Relaxed surfaces of FeNiSb6 (Pn-3)

Miller indices refer to the conventional cell with roughly a = 9.1 Å. A slab's termination, or an adsorbate's site, needn't be the most stable one. Unless it was free, the lattice is the bulk crystal's, which may come from another functional.

A (100) slab (8 Fe, 8 Ni and 48 Sb atoms), relaxed in r2SCAN with the first 32 atoms held:
64
Lattice="9.0965 0 0 0 9.0965 0 0 0 31.0667" pbc="T T F"
Sb 2.242 5.32 11.688
Sb 2.307 8.325 11.688
Sb 8.261 6.79 11.752
Sb 5.384 6.855 11.752
Ni 0 0 12.524
Fe 4.548 0 12.524
Fe 0 4.548 12.524
Ni 4.548 4.548 12.524
Sb 3.713 2.242 13.296
Sb 0.835 2.307 13.296
Sb 6.79 0.772 13.359
Sb 6.855 3.776 13.359
Sb 0.772 5.384 14.765
Sb 3.776 5.384 14.83
Sb 0.772 8.261 14.83
Sb 3.776 8.261 14.765
Sb 6.855 0.772 16.237
Sb 6.79 3.776 16.237
Sb 0.835 2.242 16.3
Sb 3.713 2.307 16.3
Fe 0 0 17.072
Ni 4.548 0 17.072
Ni 0 4.548 17.072
Fe 4.548 4.548 17.072
Sb 5.384 6.79 17.844
Sb 8.261 6.855 17.844
Sb 2.307 5.32 17.907
Sb 2.242 8.325 17.907
Sb 8.325 0.835 19.314
Sb 5.32 3.713 19.314
Sb 5.32 0.835 19.378
Sb 8.325 3.713 19.378
Sb 6.827 0.781 7.215
Sb 6.817 3.767 7.215
Sb 0.88 2.258 7.558
Sb 3.668 2.29 7.558
Ni 4.595 0.057 8.135
Fe 9.021 0.067 8.079
Fe 4.624 4.481 8.079
Ni 9.05 4.491 8.135
Sb 2.305 5.348 8.704
Sb 5.378 6.798 8.728
Sb 8.267 6.846 8.728
Sb 2.243 8.297 8.704
Sb 8.293 0.83 10.268
Sb 5.355 0.851 10.344
Sb 5.352 3.718 10.268
Sb 8.29 3.697 10.344
Sb 2.253 5.344 20.825
Sb 2.295 8.301 20.825
Sb 5.385 6.849 20.872
Sb 8.26 6.796 20.872
Ni 9.089 0.009 21.58
Ni 4.556 4.539 21.58
Fe 0 4.57 21.694
Fe 4.548 9.075 21.694
Sb 3.634 2.248 22.036
Sb 0.914 2.3 22.036
Sb 6.793 0.841 22.429
Sb 6.852 3.708 22.429
Sb 0.929 5.562 23.788
Sb 3.619 8.082 23.788
Sb 3.839 5.171 23.967
Sb 0.71 8.474 23.967

A (100) slab (8 Fe, 8 Ni and 48 Sb atoms), relaxed in r2SCAN:
64
Lattice="9.0965 0 0 0 9.0965 0 0 0 32.5379" pbc="T T F"
Sb 8.477 8.867 7.045
Sb 5.469 8.983 7.029
Sb 2.229 5.318 8.612
Sb 2.268 8.299 8.748
Sb 5.392 6.792 8.836
Sb 8.195 6.786 8.916
Fe 4.523 0.015 9.387
Fe 0.057 4.62 9.544
Ni 4.467 4.622 9.572
Ni 0 9.088 9.562
Sb 6.836 3.766 10.128
Sb 6.782 0.817 10.186
Sb 0.819 2.333 10.204
Sb 3.708 2.281 10.163
Sb 0.787 5.386 11.746
Sb 3.776 8.283 11.681
Sb 3.725 5.408 11.812
Sb 0.776 8.251 11.794
Sb 6.847 0.787 13.109
Sb 6.783 3.785 13.072
Sb 0.831 2.245 13.219
Sb 3.717 2.308 13.193
Ni 4.552 0.01 13.996
Fe 9.083 0.008 14.006
Fe 4.551 4.548 13.995
Ni 9.081 4.543 14.006
Sb 2.302 5.314 14.846
Sb 5.38 6.792 14.765
Sb 8.253 6.857 14.771
Sb 2.239 8.333 14.827
Sb 8.309 0.837 16.238
Sb 5.324 3.713 16.229
Sb 5.324 0.836 16.309
Sb 8.309 3.711 16.3
Sb 2.239 5.312 17.711
Sb 2.302 8.331 17.692
Sb 8.253 6.788 17.767
Sb 5.38 6.853 17.773
Fe 4.551 0 18.543
Ni 9.081 0.006 18.532
Ni 4.552 4.538 18.542
Fe 9.083 4.541 18.532
Sb 3.717 2.24 19.345
Sb 0.831 2.303 19.319
Sb 6.847 3.761 19.429
Sb 6.783 0.763 19.466
Sb 0.776 5.393 20.744
Sb 3.725 8.237 20.725
Sb 0.787 8.259 20.792
Sb 3.776 5.362 20.857
Sb 0.819 2.216 22.334
Sb 6.836 0.782 22.41
Sb 3.708 2.267 22.375
Sb 6.782 3.731 22.351
Ni 0 4.556 22.975
Fe 0.057 9.025 22.994
Ni 4.467 9.023 22.966
Fe 4.523 4.533 23.151
Sb 8.195 6.859 23.621
Sb 5.392 6.853 23.701
Sb 2.268 5.346 23.789
Sb 2.229 8.327 23.926
Sb 5.469 4.662 25.508
Sb 8.477 4.778 25.493

A (110) slab (8 Fe, 8 Ni and 48 Sb atoms), relaxed in r2SCAN with the first 22 atoms held:
64
Lattice="9.0965 0 0 0 12.8645 0 0 0 26.15" pbc="T T F"
Ni 0 3.216 11.441
Fe 4.548 3.216 11.441
Ni 0 9.648 11.441
Fe 4.548 9.648 11.441
Sb 3.776 1.04 12.436
Sb 5.32 7.473 12.436
Sb 0.772 0.994 12.482
Sb 8.325 7.427 12.482
Sb 6.79 3.171 12.578
Sb 2.307 9.604 12.578
Sb 0.835 4.301 13.618
Sb 3.713 4.255 13.572
Sb 5.384 10.688 13.572
Sb 8.261 10.733 13.618
Sb 6.855 1.137 14.613
Sb 2.242 7.569 14.613
Fe 0 0 14.657
Ni 4.548 0 14.657
Sb 6.855 5.296 14.702
Fe 0 6.432 14.657
Ni 4.548 6.432 14.657
Sb 2.242 11.728 14.702
Sb 8.2 4.388 7.182
Sb 0.897 10.82 7.182
Sb 5.297 4.363 7.255
Sb 3.799 10.795 7.255
Sb 2.268 1.126 8.237
Sb 6.829 7.559 8.237
Fe 0.071 0.016 8.348
Fe 9.025 6.448 8.348
Ni 4.514 0.036 8.445
Ni 4.582 6.468 8.445
Sb 2.227 5.665 8.472
Sb 6.869 12.097 8.472
Sb 8.28 2.214 9.194
Sb 0.817 8.647 9.194
Sb 5.395 2.231 9.285
Sb 3.702 8.663 9.285
Sb 2.31 3.365 10.248
Sb 6.787 9.798 10.248
Sb 8.313 5.414 10.416
Sb 0.783 11.846 10.416
Sb 5.377 5.349 10.481
Sb 3.72 11.782 10.481
Sb 0.869 2.106 15.623
Sb 8.227 8.539 15.623
Sb 3.714 2.157 15.681
Sb 5.382 8.589 15.681
Sb 6.772 3.262 16.841
Sb 2.324 9.694 16.841
Sb 0.756 5.562 16.928
Sb 8.34 11.994 16.928
Sb 3.782 5.483 16.967
Sb 5.315 11.916 16.967
Ni 0.034 3.199 17.678
Ni 9.063 9.631 17.678
Fe 4.434 3.148 17.782
Fe 4.662 9.581 17.782
Sb 2.226 3.161 18.659
Sb 6.871 9.593 18.659
Sb 5.395 1.155 18.972
Sb 8.341 1.166 18.981
Sb 0.755 7.598 18.981
Sb 3.701 7.587 18.972

A (301) slab (16 Fe, 16 Ni and 96 Sb atoms), relaxed in r2SCAN with the first 44 atoms held:
128
Lattice="9.0965 0 0 0 28.7658 0 0 0 25.933" pbc="T T F"
Sb 6.79 0.97 10.967
Sb 3.776 5.69 10.989
Sb 2.307 15.353 10.967
Sb 5.32 20.073 10.989
Sb 0.772 5.67 11.051
Sb 6.855 10.51 11.113
Sb 8.325 20.052 11.051
Sb 2.242 24.893 11.113
Ni 0 1.438 12.003
Fe 4.548 1.438 12.003
Ni 0 15.821 12.003
Fe 4.548 15.821 12.003
Sb 6.855 6.75 12.893
Sb 2.242 21.133 12.893
Sb 2.307 1.906 13.04
Sb 0.772 11.59 12.956
Sb 3.776 11.569 13.017
Sb 6.79 16.289 13.04
Sb 5.32 25.952 13.017
Sb 8.325 25.973 12.956
Sb 5.384 3.321 13.444
Fe 0 5.753 13.442
Ni 4.548 5.753 13.442
Sb 0.835 8.124 13.418
Sb 3.713 8.185 13.439
Sb 3.713 17.704 13.444
Fe 0 20.136 13.442
Ni 4.548 20.136 13.442
Sb 8.261 22.507 13.418
Sb 5.384 22.568 13.439
Sb 8.261 3.382 13.465
Sb 0.835 17.765 13.465
Sb 6.79 9.6 13.843
Sb 2.307 23.983 13.843
Sb 0.772 14.299 13.927
Sb 3.776 14.32 13.866
Sb 5.32 28.703 13.866
Sb 8.325 28.682 13.927
Sb 2.242 4.757 13.99
Sb 6.855 19.14 13.99
Ni 0 10.068 14.88
Fe 4.548 10.068 14.88
Ni 0 24.451 14.88
Fe 4.548 24.451 14.88
Sb 8.383 8.598 7.132
Sb 0.713 22.981 7.132
Sb 2.266 3.889 7.19
Sb 6.831 18.272 7.19
Sb 5.458 8.721 7.251
Sb 3.639 23.104 7.251
Sb 0.865 0.497 7.779
Sb 3.777 0.48 7.786
Fe 0.074 2.889 7.794
Sb 5.32 14.863 7.786
Sb 8.231 14.88 7.779
Fe 9.023 17.272 7.794
Ni 4.508 2.929 7.877
Sb 5.451 5.219 7.931
Sb 8.227 5.177 7.891
Ni 4.588 17.312 7.877
Sb 0.87 19.56 7.891
Sb 3.645 19.601 7.931
Sb 2.307 6.653 8.134
Sb 5.275 11.49 8.141
Sb 6.789 21.036 8.134
Sb 3.822 25.873 8.141
Sb 8.195 11.331 8.197
Sb 0.902 25.714 8.197
Sb 6.867 2.233 8.314
Sb 2.23 16.616 8.314
Fe 4.544 7.211 9.061
Fe 4.552 21.594 9.061
Ni 0.013 7.178 9.158
Ni 9.084 21.561 9.158
Sb 2.244 12.532 9.965
Sb 6.853 26.915 9.965
Sb 0.798 2.931 10.119
Sb 6.8 7.707 10.122
Sb 8.299 17.313 10.119
Sb 2.297 22.09 10.122
Sb 3.71 2.903 10.2
Sb 5.386 17.286 10.2
Sb 3.72 9.092 10.544
Fe 0.017 11.517 10.518
Sb 8.264 13.879 10.542
Sb 5.376 23.474 10.544
Fe 9.08 25.9 10.518
Sb 0.832 28.262 10.542
Sb 0.846 9.146 10.568
Ni 4.546 11.511 10.585
Sb 5.376 13.932 10.574
Sb 8.25 23.529 10.568
Ni 4.551 25.894 10.585
Sb 3.721 28.314 10.574
Sb 8.317 6.018 15.827
Sb 2.312 10.603 15.833
Sb 0.779 20.401 15.827
Sb 6.785 24.986 15.833
Sb 2.227 1.027 15.921
Sb 5.348 5.949 15.882
Sb 6.87 15.41 15.921
Sb 3.748 20.332 15.882
Sb 5.442 12.088 16.006
Sb 3.655 26.471 16.006
Sb 8.196 12.093 16.096
Sb 0.901 26.476 16.096
Fe 0.067 14.321 16.236
Ni 4.53 14.363 16.196
Ni 4.566 28.746 16.196
Fe 9.029 28.704 16.236
Sb 8.225 2.282 16.275
Sb 5.353 2.372 16.284
Sb 0.871 16.665 16.275
Sb 3.743 16.755 16.284
Sb 2.29 3.887 16.774
Sb 2.274 13.352 16.849
Sb 6.807 18.27 16.774
Sb 6.823 27.735 16.849
Sb 5.39 8.709 16.867
Sb 8.339 8.733 16.918
Sb 0.757 23.116 16.918
Sb 3.707 23.092 16.867
Ni 8.992 4.29 17.451
Ni 0.104 18.673 17.451
Fe 4.667 4.325 17.565
Fe 4.429 18.708 17.565
Sb 6.855 4.414 18.533
Sb 2.241 18.797 18.533

A (201) slab (12 Fe, 12 Ni and 72 Sb atoms), relaxed in r2SCAN with the first 41 atoms held:
96
Lattice="9.0965 0 0 0 20.3405 0 0 0 27.9786" pbc="T T F"
Ni 0 0 11.61
Fe 4.548 0 11.61
Fe 0 10.17 11.61
Ni 4.548 10.17 11.61
Sb 8.261 12.521 11.922
Sb 6.855 9.106 12.012
Sb 5.384 12.578 11.951
Sb 5.32 15.988 12.013
Sb 8.325 16.017 11.955
Sb 2.307 13.921 12.552
Sb 2.307 0.317 12.702
Sb 6.855 5.132 13.242
Sb 5.32 18.591 13.242
Sb 5.384 1.66 13.303
Sb 8.261 1.718 13.332
Sb 8.325 18.562 13.299
Fe 0 4.068 13.644
Ni 4.548 4.068 13.644
Ni 0 14.238 13.644
Fe 4.548 14.238 13.644
Sb 2.242 3.004 14.046
Sb 0.835 6.418 13.956
Sb 3.713 6.476 13.985
Sb 0.772 9.915 13.989
Sb 3.776 9.886 14.047
Sb 6.79 7.819 14.586
Sb 6.79 14.555 14.736
Sb 0.772 12.46 15.334
Sb 3.776 12.489 15.276
Sb 3.713 15.898 15.337
Sb 2.242 19.37 15.276
Sb 0.835 15.956 15.366
Ni 0 8.136 15.678
Fe 4.548 8.136 15.678
Fe 0 18.306 15.678
Ni 4.548 18.306 15.678
Sb 8.261 0.316 15.99
Sb 5.384 0.374 16.019
Sb 8.325 3.813 16.023
Sb 5.32 3.784 16.081
Sb 6.855 17.242 16.08
Sb 2.281 3.155 7.196
Sb 0.916 20.124 7.232
Sb 3.817 20.087 7.248
Fe 0.084 2.101 7.645
Ni 4.513 2.126 7.735
Sb 8.407 7.784 7.795
Sb 5.482 7.894 7.938
Sb 6.87 1.366 8.024
Sb 8.242 4.338 8.066
Sb 5.471 4.365 8.129
Sb 2.319 5.747 8.538
Sb 5.283 10.507 9.199
Sb 6.843 17.308 9.183
Sb 8.198 10.33 9.268
Sb 5.326 13.912 9.328
Sb 8.238 13.895 9.32
Fe 4.555 6.159 9.527
Ni 0.024 6.103 9.623
Ni 4.579 16.331 9.726
Fe 9.04 16.28 9.663
Sb 0.827 18.648 9.801
Sb 0.806 1.745 9.942
Sb 3.719 18.704 9.852
Sb 3.715 1.72 10.026
Sb 2.234 15.549 10.061
Sb 6.792 20.091 10.433
Sb 6.809 6.478 10.65
Sb 3.77 4.38 11.211
Sb 2.233 11.265 11.214
Sb 0.795 4.314 11.277
Sb 0.846 7.833 11.299
Sb 3.723 7.795 11.254
Sb 2.315 8.533 16.697
Sb 2.329 1.765 16.754
Sb 5.443 9.974 17.078
Sb 8.198 9.966 17.173
Sb 5.428 6.416 17.356
Sb 8.355 6.41 17.424
Sb 6.87 13.279 17.457
Ni 9.072 1.964 17.602
Fe 0.068 12.153 17.621
Ni 4.528 12.202 17.589
Fe 4.666 1.943 17.702
Sb 0.869 14.469 17.998
Sb 3.743 14.563 18.007
Sb 2.275 11.112 18.086
Sb 0.78 18.246 18.098
Sb 3.76 18.163 18.138
Sb 6.868 2.26 18.565
Sb 6.811 15.986 18.711
Ni 0.108 16.295 19.442
Sb 3.708 0.433 19.468
Sb 0.769 0.456 19.481
Fe 4.436 16.304 19.566
Sb 2.243 16.24 20.527

A (100) slab (16 Fe, 16 Ni and 96 Sb atoms), relaxed in r2SCAN:
128
Lattice="9.0965 0 0 0 18.1931 0 0 0 32.5379" pbc="T T F"
Sb 0.605 9.813 7.131
Sb 3.943 12.929 7.131
Sb 3.518 10.019 7.314
Sb 1.03 12.722 7.314
Sb 8.299 6.778 8.56
Sb 5.345 15.963 8.56
Sb 5.335 6.82 8.695
Sb 8.31 15.921 8.695
Sb 6.819 0.875 9.038
Sb 6.826 3.674 9.038
Sb 6.788 9.999 9.043
Sb 6.856 12.743 9.043
Fe 4.521 9.074 9.396
Fe 0.028 13.667 9.396
Fe 9.013 4.632 9.527
Ni 9.073 9.088 9.513
Ni 4.571 13.654 9.513
Fe 4.632 18.11 9.527
Ni 4.603 4.607 9.591
Ni 9.042 18.135 9.591
Sb 3.751 2.242 10.05
Sb 0.797 2.306 10.05
Sb 2.241 5.358 10.158
Sb 2.283 8.236 10.222
Sb 2.265 14.506 10.222
Sb 2.307 17.384 10.158
Sb 3.752 11.348 10.262
Sb 0.796 11.393 10.262
Sb 8.273 5.397 11.717
Sb 5.361 8.333 11.712
Sb 8.284 14.408 11.712
Sb 5.372 17.344 11.717
Sb 5.414 5.377 11.802
Sb 8.25 8.34 11.797
Sb 5.394 14.401 11.797
Sb 8.231 17.365 11.802
Sb 0.763 2.245 13.001
Sb 3.785 2.304 13.001
Sb 2.305 5.367 13.184
Sb 2.235 8.255 13.241
Sb 0.781 11.345 13.185
Sb 3.768 11.397 13.185
Sb 2.313 14.486 13.241
Sb 2.244 17.374 13.184
Fe 0.005 0.009 13.97
Ni 4.543 0.005 13.971
Ni 0.005 4.544 13.971
Fe 4.543 4.539 13.97
Ni 4.535 9.107 14.028
Fe 9.095 9.106 14.024
Ni 0.014 13.634 14.028
Fe 4.55 13.635 14.024
Sb 6.854 0.84 14.739
Sb 6.791 3.709 14.739
Sb 5.299 6.788 14.836
Sb 8.318 6.853 14.835
Sb 6.85 9.932 14.796
Sb 6.795 12.809 14.796
Sb 5.327 15.888 14.835
Sb 8.346 15.953 14.836
Sb 0.84 0.797 16.193
Sb 3.708 3.751 16.193
Sb 3.716 0.767 16.265
Sb 0.832 3.781 16.265
Sb 0.832 9.864 16.273
Sb 3.708 9.894 16.345
Sb 0.84 12.847 16.345
Sb 3.716 12.878 16.273
Sb 6.795 0.836 17.741
Sb 6.85 3.713 17.741
Sb 8.318 6.791 17.703
Sb 5.299 6.857 17.701
Sb 5.327 15.95 17.703
Sb 8.346 15.885 17.701
Sb 6.791 9.936 17.799
Sb 6.854 12.805 17.799
Ni 0.014 0.011 18.51
Fe 4.55 0.01 18.514
Ni 4.535 4.537 18.51
Fe 9.095 4.539 18.514
Ni 0.005 9.101 18.567
Fe 4.543 9.106 18.568
Fe 0.005 13.636 18.568
Ni 4.543 13.64 18.567
Sb 2.235 5.39 19.297
Sb 2.313 17.352 19.297
Sb 3.768 2.248 19.353
Sb 0.781 2.3 19.353
Sb 2.305 8.278 19.354
Sb 2.244 14.464 19.354
Sb 3.785 11.341 19.537
Sb 0.763 11.4 19.537
Sb 8.25 5.305 20.741
Sb 5.414 8.268 20.736
Sb 8.231 14.473 20.736
Sb 5.394 17.437 20.741
Sb 5.361 5.312 20.826
Sb 8.273 8.248 20.821
Sb 5.372 14.494 20.821
Sb 8.284 17.43 20.826
Sb 0.796 2.252 22.276
Sb 3.752 2.297 22.276
Sb 2.283 5.409 22.316
Sb 2.265 17.332 22.316
Sb 2.241 8.287 22.38
Sb 2.307 14.454 22.38
Sb 0.797 11.339 22.488
Sb 3.751 11.402 22.488
Ni 4.603 9.038 22.946
Ni 9.042 13.703 22.946
Ni 9.073 4.557 23.025
Fe 9.013 9.013 23.011
Fe 4.632 13.728 23.011
Ni 4.571 18.184 23.025
Fe 4.521 4.571 23.142
Fe 0.028 18.171 23.142
Sb 6.856 0.902 23.495
Sb 6.788 3.646 23.495
Sb 6.826 9.971 23.5
Sb 6.819 12.77 23.5
Sb 5.335 6.824 23.843
Sb 8.31 15.917 23.843
Sb 8.299 6.867 23.978
Sb 5.345 15.874 23.978
Sb 1.03 0.923 25.224
Sb 3.518 3.626 25.224
Sb 3.943 0.716 25.406
Sb 0.605 3.832 25.406
